Relaxed structures from a DFT study of interstitial N at the (131) twin boundary in C54 TiSi2

They can include metastable forms and reference structures, such as a clean host or a free molecule. Learned potentials proposed many of the starting structures, and made any amorphous part.

A bicrystal and its third vector (NSi96Ti48), relaxed in r2SCAN:
145
Lattice="6.2638 7.4844 -0.0024 -3.5063 7.4844 -0.0076 0.0147 -0.0209 27.5366" pbc="T T T"
Ti 1.404 2.964 0.412
Si 0.338 5.357 0.409
Si -0.903 8.063 0.44
Si 3.983 8.063 0.446
Ti 2.783 10.449 0.411
Si 1.717 12.841 0.397
Si 0.208 0.778 0.933
Si 1.586 8.261 0.928
Ti -2.141 5.871 0.965
Ti 2.744 5.871 0.961
Si -1.055 3.391 1.125
Si 0.324 10.876 1.113
Ti 0.248 6.974 2.629
Ti 5.133 6.974 2.627
Si 1.449 4.504 2.734
Si -0.925 9.431 2.666
Si 3.961 9.432 2.673
Si 2.829 11.988 2.736
Ti 0.147 2.377 3.243
Si -1 4.831 3.236
Si 3.885 4.831 3.233
Ti 1.525 9.861 3.23
Si -2.199 7.37 3.303
Si 2.686 7.367 3.297
Ti 2.597 3.517 4.992
Si 1.419 5.992 4.968
Si 0.268 8.519 5.01
Si 5.153 8.517 5.016
Ti 3.977 11 4.992
Si 2.799 13.475 4.97
Ti -1.024 6.383 5.546
Ti 3.859 6.383 5.543
Si -2.178 8.854 5.509
Si 2.707 8.852 5.509
Si 0.156 3.903 5.58
Si 1.534 11.386 5.565
Si -1.12 2.497 7.218
Si 0.253 9.983 7.212
Si -2.291 5.039 7.306
Si 2.595 5.041 7.305
Ti -3.447 7.51 7.266
Ti 1.433 7.511 7.265
Ti 1.317 2.902 7.847
Si 0.15 5.388 7.811
Ti 2.694 10.378 7.83
Si 1.528 12.866 7.8
Si -1.009 7.906 7.875
Si 3.876 7.896 7.864
Ti -1.115 4.028 9.535
Si -2.273 6.498 9.52
Si 2.606 6.516 9.543
Si 1.394 9.021 9.545
Ti 0.254 11.509 9.529
Si 0.031 1.545 9.58
Si 3.809 9.391 10.015
Si 1.333 4.434 10.132
Si -1.033 9.389 10.082
Si 2.7 11.883 10.115
Ti 0.161 6.888 10.198
Ti 5.044 6.887 10.182
Si 0.056 3.187 11.796
Si 1.427 10.577 11.849
Ti -2.243 8.026 11.879
Ti 2.668 8.057 11.903
Si 3.747 5.579 11.987
Si -1.121 5.612 12.054
Si 5.1 8.641 12.118
Si 2.712 13.18 12.244
Si 0.217 8.525 12.264
Ti 2.475 3.41 12.439
Si 1.351 5.802 12.355
Ti 3.865 10.883 12.411
N -0.035 0.806 13.489
Si 1.078 2.075 14.222
Ti 0.011 4.473 14.193
Si 3.601 6.867 14.24
Si 2.419 9.579 14.164
Ti 1.389 12.034 14.156
Si -1.154 6.873 14.269
Si 2.642 14.209 14.613
Si 1.204 6.653 14.774
Ti 0.03 9.072 14.79
Ti 4.868 9.068 14.786
Si 2.493 4.09 14.928
Si 3.822 11.558 14.908
Ti 2.532 7.969 16.447
Si -0.032 2.923 16.527
Si -1.165 5.48 16.484
Si 3.723 5.51 16.473
Ti -2.325 7.943 16.471
Si 1.343 10.445 16.518
Ti 1.269 5.06 17.047
Si -1.083 10.108 17.018
Si 3.793 10.116 17.038
Si 0.11 7.555 17.102
Si 4.999 7.556 17.072
Ti 2.653 12.558 17.054
Si -0.013 1.457 18.764
Ti -1.182 3.932 18.803
Si -2.356 6.409 18.83
Si 2.528 6.415 18.816
Si 1.371 8.948 18.765
Ti 0.194 11.423 18.784
Si 0.09 6.074 19.328
Si 4.973 6.079 19.321
Ti -1.072 8.548 19.334
Ti 3.813 8.552 19.347
Si 1.26 3.539 19.381
Si 2.636 11.032 19.381
Si 2.536 4.951 21.021
Si 3.915 12.434 21.027
Ti 1.361 7.423 21.081
Si 0.198 9.893 21.096
Si 5.082 9.892 21.108
Ti 2.738 14.906 21.069
Si 1.264 2.067 21.612
Ti 0.097 4.548 21.647
Si 2.643 9.55 21.617
Ti 1.475 12.035 21.637
Si -1.082 7.029 21.683
Si 3.804 7.027 21.678
Ti 2.538 3.419 23.34
Si 0.19 8.425 23.335
Si 5.075 8.424 23.344
Ti 3.916 10.904 23.341
Si 1.385 5.907 23.37
Si 2.764 13.389 23.373
Si 0.092 3.031 23.939
Si -1.047 5.55 23.874
Si 3.838 5.548 23.871
Si 1.471 10.515 23.928
Ti -2.246 8.045 23.957
Ti 2.639 8.045 23.965
Si 2.739 11.823 25.649
Si 1.36 4.338 25.653
Ti 0.146 6.869 25.726
Ti 5.03 6.868 25.723
Si -0.962 9.329 25.772
Si 3.923 9.329 25.781
Si -2.307 6.397 26.002
Si 2.577 6.396 25.997
Si 0.072 1.643 26.111
Si 1.45 9.129 26.1
Ti -1.064 4.019 26.195
Ti 0.314 11.503 26.183
